Relaxed structures: P21/m HfS3(001) on F-43m AlSb(110)

3 cells of HfS3(001) on 2 of AlSb(110), with [1-10] along [001]; the film is strained by −0.9% and −1.2% in the plane and +0.8% along its normal. The learned potential PET-MAD placed the film on the substrate, for up to three pairs of terminations. DFT then relaxed up to 6 Å on each side of the interface, with the rest of the substrate held and the rest of the film rigid, and the same atoms of each slab alone.

The interface (22 Al, 18 Hf, 54 S and 22 Sb atoms), relaxed in r2SCAN+rVV10:
116
Lattice="0 6.1652 0 -8.7189 0 0 0 0 61.44" pbc="T T F"
Sb -6.543 1.735 6.718
Sb -2.184 1.735 6.718
Al -4.366 0.486 7.528
Al -0.007 0.486 7.528
Al -6.537 3.056 9.046
Al -2.177 3.056 9.046
Sb -8.717 4.606 9.184
Sb -4.357 4.606 9.184
Al -4.36 0.02 11.344
Al -0.001 0.02 11.344
Sb -6.538 1.57 11.299
Sb -2.178 1.57 11.299
Al -6.539 3.083 13.501
Al -2.18 3.083 13.501
Sb -4.359 4.624 13.501
Sb 0 4.624 13.501
Al -4.359 0 15.681
Al 0 0 15.681
Sb -6.539 1.541 15.681
Sb -2.18 1.541 15.681
Al -6.539 3.083 17.86
Al -2.18 3.083 17.86
Sb -4.359 4.624 17.86
Sb 0 4.624 17.86
Al -4.359 0 20.04
Al 0 0 20.04
Sb -6.539 1.541 20.04
Sb -2.18 1.541 20.04
Al -6.539 3.083 22.22
Al -2.18 3.083 22.22
Sb -4.359 4.624 22.22
Sb 0 4.624 22.22
Sb -2.165 1.515 24.329
Sb -6.535 1.518 24.401
Al -8.706 6.142 24.436
Al -4.353 6.156 24.423
Al -2.146 3.125 26.423
Al -6.529 3.134 26.526
Sb -4.348 4.597 26.608
Sb -8.698 4.62 26.656
Sb -2.14 1.433 28.352
Sb -6.499 1.424 28.583
Al -8.717 0.036 28.816
Al -4.253 6.158 28.77
S -1.255 3.685 30.975
S -5.48 3.815 30.996
S -4.046 5.87 31.03
S -6.776 2.019 31.068
S -8.446 5.889 31.07
S -2.461 1.934 31.156
Hf -0.389 1.841 32.535
Hf -3.292 3.839 32.548
Hf -6.214 5.899 32.468
S -4.745 1.792 33.49
S -7.656 3.868 33.476
S -1.843 5.912 33.496
S -7.631 0.767 34.375
S -1.831 2.837 34.437
S -4.776 4.894 34.382
Hf -3.294 0.775 35.345
Hf -6.201 2.83 35.345
Hf -0.388 4.885 35.345
S -1.237 0.598 36.901
S -5.35 0.967 36.915
S -4.143 2.653 36.901
S -8.256 3.022 36.915
S -7.049 4.708 36.901
S -2.443 5.077 36.915
S -7.733 0.66 39.983
S -3.118 1.026 40.002
S -1.92 2.715 39.983
S -6.025 3.081 40.002
S -4.826 4.77 39.983
S -0.212 5.136 40.002
Hf -1.06 0.85 41.557
Hf -3.966 2.905 41.557
Hf -6.872 4.961 41.557
S -5.421 0.851 42.472
S -8.327 2.906 42.472
S -2.514 4.961 42.472
S -2.512 1.88 43.42
S -5.418 3.935 43.42
S -8.325 5.99 43.42
Hf -6.873 1.879 44.337
Hf -1.06 3.934 44.337
Hf -3.966 5.989 44.337
S -6.022 0.016 45.907
S -4.815 1.702 45.893
S -0.209 2.071 45.907
S -7.721 3.757 45.893
S -3.115 4.126 45.907
S -1.909 5.812 45.893
S -3.79 0.075 48.994
S -2.592 1.764 48.975
S -6.697 2.13 48.994
S -5.498 3.819 48.975
S -0.884 4.185 48.994
S -8.405 5.875 48.975
Hf -4.638 1.955 50.549
Hf -7.545 4.01 50.549
Hf -1.732 6.065 50.549
S -0.279 1.954 51.458
S -3.185 4.01 51.458
S -6.091 6.065 51.458
S -3.185 0.929 52.403
S -6.091 2.984 52.403
S -0.279 5.039 52.403
Hf -7.545 0.927 53.317
Hf -1.733 2.982 53.317
Hf -4.639 5.037 53.317
S -5.491 0.753 54.871
S -0.875 1.112 54.888
S -8.398 2.808 54.871
S -3.781 3.167 54.888
S -2.585 4.863 54.871
S -6.688 5.222 54.888

The strained slab of P21/m HfS3(001) alone (18 Hf and 54 S atoms), relaxed in r2SCAN+rVV10:
72
Lattice="0 6.1652 0 -8.7189 0 0 0 0 38.4" pbc="T T F"
S -2.407 2.005 7.247
S -5.313 4.06 7.247
S -8.219 6.115 7.247
S -7.021 1.652 7.253
S -1.208 3.707 7.253
S -4.114 5.762 7.253
Hf -0.356 1.826 8.812
Hf -3.262 3.881 8.812
Hf -6.168 5.936 8.812
S -4.715 1.826 9.733
S -7.622 3.881 9.733
S -1.809 5.936 9.733
S -7.622 0.797 10.679
S -1.81 2.852 10.679
S -4.716 4.907 10.679
Hf -3.262 0.796 11.598
Hf -6.169 2.851 11.598
Hf -0.356 4.906 11.598
S -1.205 0.619 13.155
S -5.318 0.988 13.169
S -4.111 2.674 13.155
S -8.224 3.043 13.169
S -7.017 4.729 13.155
S -2.411 5.098 13.169
S -7.701 0.681 16.237
S -1.888 2.736 16.237
S -4.794 4.792 16.237
S -3.086 1.047 16.256
S -5.993 3.102 16.256
S -0.18 5.157 16.256
Hf -1.028 0.872 17.81
Hf -3.934 2.927 17.81
Hf -6.84 4.982 17.81
S -5.389 0.873 18.726
S -8.295 2.928 18.726
S -2.482 4.983 18.726
S -2.48 1.901 19.674
S -5.386 3.956 19.674
S -8.293 6.011 19.674
Hf -6.841 1.901 20.591
Hf -1.028 3.956 20.591
Hf -3.934 6.011 20.591
S -4.783 1.724 22.147
S -7.689 3.779 22.147
S -1.877 5.834 22.147
S -5.99 0.038 22.161
S -0.177 2.093 22.161
S -3.083 4.148 22.161
S -3.758 0.097 25.248
S -2.56 1.786 25.229
S -6.665 2.152 25.248
S -5.466 3.841 25.229
S -0.852 4.207 25.248
S -8.373 5.896 25.229
Hf -4.606 1.976 26.802
Hf -7.513 4.031 26.802
Hf -1.7 6.087 26.802
S -0.247 1.976 27.712
S -3.153 4.031 27.712
S -6.059 6.086 27.712
S -3.153 0.95 28.656
S -6.059 3.005 28.656
S -0.247 5.06 28.656
Hf -7.513 0.949 29.57
Hf -1.701 3.004 29.57
Hf -4.607 5.059 29.57
S -5.459 0.774 31.125
S -0.843 1.133 31.141
S -8.366 2.83 31.125
S -3.749 3.188 31.141
S -2.553 4.885 31.125
S -6.656 5.243 31.141
